Relaxed surfaces of LaCoAl (C2/m)

Miller indices refer to the conventional cell with roughly a = 11.4 Å, b = 4.5 Å, c = 4.9 Å, beta = 105.9°. A slab's termination, or an adsorbate's site, needn't be the most stable one. Unless it was free, the lattice is the bulk crystal's, which may come from another functional.

A (001) slab (4 Al, 4 Co and 4 La atoms), relaxed in RPBE:
12
Lattice="4.4859 0 0 2.2429 5.7478 0 0 0 23.7436" pbc="T T F"
La 4.486 2.5 7.857
Al 4.486 5.713 8.637
Co 2.243 4.642 8.923
Co 4.486 3.558 9.947
Al 2.243 2.528 10.247
La 4.486 0.204 10.99
La 4.486 3.432 12.754
Al 2.243 1.108 13.497
Co 4.486 0.078 13.797
Co 4.486 4.741 14.821
Al 2.243 3.67 15.106
La 4.486 1.136 15.887

A (001) slab with N added as an adsorbate (8 Al, 8 Co, 8 La and 1 N atoms), relaxed in RPBE with the first 12 atoms held:
25
Lattice="2.2429 5.7478 0 -6.7288 5.7478 0 0 0 23.7436" pbc="T T F"
La 0 2.5 6.607
La -2.243 8.247 6.607
Al -4.486 5.713 7.387
Al 0 5.713 7.387
Co -2.243 4.642 7.673
Co -4.486 10.39 7.673
Co 0 3.558 8.697
Co -2.243 9.306 8.697
Al -2.243 2.528 8.997
Al -4.486 8.275 8.997
La 0 0.204 9.74
La -2.243 5.951 9.74
La 0.01 3.427 11.46
La -2.244 9.144 11.468
Al 0.014 6.867 12.212
Al -4.506 6.76 12.446
Co 2.203 5.711 12.512
Co -2.208 5.816 12.47
Co -4.479 4.564 13.495
Co 0.016 4.756 13.483
Al -2.211 3.706 13.795
Al -4.495 9.499 14.041
N -4.521 7.628 14.269
La 0.028 1.265 14.688
La -2.306 6.993 14.656

A (001) slab with N2 added as an adsorbate (8 Al, 8 Co, 8 La and 2 N atoms), relaxed in RPBE with the first 12 atoms held:
26
Lattice="2.2429 5.7478 0 -6.7288 5.7478 0 0 0 23.7436" pbc="T T F"
La 0 2.5 6.607
La -2.243 8.247 6.607
Al -4.486 5.713 7.387
Al 0 5.713 7.387
Co -2.243 4.642 7.673
Co -4.486 10.39 7.673
Co 0 3.558 8.697
Co -2.243 9.306 8.697
Al -2.243 2.528 8.997
Al -4.486 8.275 8.997
La 0 0.204 9.74
La -2.243 5.951 9.74
La -2.249 9.201 11.403
La 0.011 3.481 11.465
Al -0.006 6.943 12.217
Al -4.477 6.887 12.257
Co 0.009 0.191 12.48
Co -2.251 5.911 12.46
Co 0.001 4.822 13.506
Al -2.275 3.802 13.732
Al -4.449 9.581 13.736
Co -4.482 5.018 13.982
La 0.017 1.354 14.659
La -2.235 7.016 14.661
N -4.497 5.714 15.564
N -4.51 6.42 16.516

A (001) slab with N2 added as an adsorbate (8 Al, 8 Co, 8 La and 2 N atoms), relaxed in RPBE with the first 12 atoms held:
26
Lattice="2.2429 5.7478 0 -6.7288 5.7478 0 0 0 23.7436" pbc="T T F"
La 0 2.5 6.607
La -2.243 8.247 6.607
Al -4.486 5.713 7.387
Al 0 5.713 7.387
Co -2.243 4.642 7.673
Co -4.486 10.39 7.673
Co 0 3.558 8.697
Co -2.243 9.306 8.697
Al -2.243 2.528 8.997
Al -4.486 8.275 8.997
La 0 0.204 9.74
La -2.243 5.951 9.74
La -0.01 3.447 11.403
La -2.229 9.198 11.432
Al -4.497 6.934 12.202
Al 0.016 6.875 12.306
Co -0.008 0.157 12.48
Co -2.225 5.918 12.529
Co -4.482 4.818 13.489
Al -2.269 3.756 13.696
Al -4.455 9.526 13.677
Co 0.003 4.863 14.005
La -2.253 6.967 14.644
La 0.011 1.267 14.671
N 0.025 4.185 15.609
N 0.042 3.466 16.535

A (001) slab (8 Al, 8 Co and 8 La atoms), relaxed in RPBE with the first 12 atoms held:
24
Lattice="2.2429 5.7478 0 -6.7288 5.7478 0 0 0 23.7436" pbc="T T F"
La 0 2.5 6.607
La -2.243 8.247 6.607
Al -4.486 5.713 7.387
Al 0 5.713 7.387
Co -2.243 4.642 7.673
Co -4.486 10.39 7.673
Co 0 3.558 8.697
Co -2.243 9.306 8.697
Al -2.243 2.528 8.997
Al -4.486 8.275 8.997
La 0 0.204 9.74
La -2.243 5.951 9.74
La 0.002 3.424 11.509
La -2.241 9.171 11.509
Al -4.485 6.843 12.252
Al 0.001 6.843 12.251
Co 0.002 0.068 12.547
Co -2.241 5.816 12.547
Co -4.484 4.731 13.575
Co 0.003 4.732 13.575
Al -2.24 3.662 13.859
Al -4.484 9.41 13.86
La -0.001 1.121 14.643
La -2.243 6.868 14.644
